Relaxed structures from a DFT study of Ge on Ru's site in RuAl (Pm-3m)

They can include metastable forms and reference structures, such as a clean host or a free molecule. Learned potentials proposed many of the starting structures, and made any amorphous part.

A periodic cell (Al64GeRu63), relaxed in PBEsol:
128
Lattice="11.9032 0 0 0 11.9032 0 0 0 11.9032" pbc="T T T"
Ge 0 0 -0.001
Ru 2.912 0 -0.001
Ru 5.952 0 -0.001
Ru 8.992 0 -0.001
Ru 0 2.911 -0.001
Ru 2.972 2.972 -0.001
Ru 5.952 2.977 -0.001
Ru 8.932 2.972 -0.001
Ru 0.001 5.952 -0.001
Ru 2.977 5.952 -0.001
Ru 5.952 5.952 -0.001
Ru 8.927 5.952 -0.001
Ru 2.972 8.931 -0.001
Ru 5.952 8.926 -0.001
Ru 8.932 8.931 -0.001
Ru 0 8.992 -0.001
Al 4.466 1.484 1.483
Al 7.438 1.484 1.483
Al 1.484 4.465 1.483
Al 4.465 4.465 1.482
Al 7.439 4.465 1.482
Al 10.42 4.465 1.483
Al 1.484 7.438 1.483
Al 4.465 7.438 1.482
Al 7.439 7.438 1.482
Al 10.42 7.438 1.483
Al 4.466 10.419 1.483
Al 7.438 10.42 1.483
Al 1.56 1.559 1.558
Al 10.344 1.559 1.559
Al 1.56 10.344 1.558
Al 10.344 10.344 1.559
Ru 0 0 2.91
Ru 2.972 0 2.971
Ru 5.952 0 2.976
Ru 8.932 0 2.971
Ru 0.001 2.972 2.971
Ru 3 3 2.999
Ru 5.952 2.976 2.975
Ru 8.904 3 2.999
Ru 0.001 5.952 2.976
Ru 2.977 5.952 2.975
Ru 5.952 5.952 2.973
Ru 8.928 5.952 2.975
Ru 0.001 8.931 2.971
Ru 3 8.904 2.999
Ru 5.952 8.927 2.975
Ru 8.904 8.903 2.999
Al 1.484 1.484 4.465
Al 4.465 1.483 4.464
Al 7.439 1.483 4.464
Al 10.42 1.484 4.465
Al 1.483 4.465 4.464
Al 4.471 4.47 4.469
Al 7.433 4.47 4.469
Al 10.421 4.465 4.464
Al 1.483 7.438 4.464
Al 4.471 7.433 4.469
Al 7.433 7.433 4.469
Al 10.421 7.438 4.464
Al 1.484 10.419 4.465
Al 4.465 10.421 4.464
Al 7.439 10.421 4.464
Al 10.42 10.419 4.465
Ru 0.001 0 5.951
Ru 2.977 0 5.951
Ru 5.952 0 5.951
Ru 8.927 0 5.951
Ru 0.001 2.977 5.951
Ru 2.977 2.976 5.951
Ru 5.952 2.974 5.951
Ru 8.928 2.976 5.951
Ru 0.001 5.952 5.951
Ru 2.974 5.952 5.951
Ru 5.952 5.952 5.951
Ru 8.93 5.952 5.951
Ru 0.001 8.926 5.951
Ru 2.977 8.927 5.951
Ru 5.952 8.929 5.951
Ru 8.928 8.927 5.951
Al 1.484 1.484 7.437
Al 4.465 1.483 7.438
Al 7.439 1.483 7.438
Al 10.42 1.484 7.437
Al 1.483 4.465 7.438
Al 4.471 4.47 7.432
Al 7.433 4.47 7.432
Al 10.421 4.465 7.438
Al 1.483 7.438 7.438
Al 4.471 7.433 7.432
Al 7.433 7.433 7.432
Al 10.421 7.438 7.438
Al 1.484 10.42 7.437
Al 4.465 10.421 7.438
Al 7.439 10.42 7.438
Al 10.42 10.419 7.437
Ru 2.972 0 8.931
Ru 5.952 0 8.925
Ru 8.932 0 8.931
Ru 0.001 2.972 8.931
Ru 3 3 8.903
Ru 5.952 2.976 8.926
Ru 8.904 3 8.903
Ru 0.001 5.952 8.926
Ru 2.977 5.952 8.926
Ru 5.952 5.952 8.928
Ru 8.928 5.952 8.926
Ru 0.001 8.931 8.931
Ru 3 8.903 8.903
Ru 5.952 8.927 8.926
Ru 8.904 8.903 8.903
Ru 0.001 0 8.991
Al 1.56 1.559 10.343
Al 10.344 1.559 10.343
Al 1.56 10.344 10.343
Al 10.344 10.344 10.343
Al 4.466 1.484 10.419
Al 7.438 1.484 10.419
Al 1.484 4.465 10.419
Al 4.465 4.465 10.42
Al 7.439 4.465 10.42
Al 10.42 4.465 10.419
Al 1.484 7.438 10.419
Al 4.465 7.438 10.42
Al 7.439 7.438 10.42
Al 10.42 7.438 10.419
Al 4.466 10.419 10.419
Al 7.438 10.419 10.419
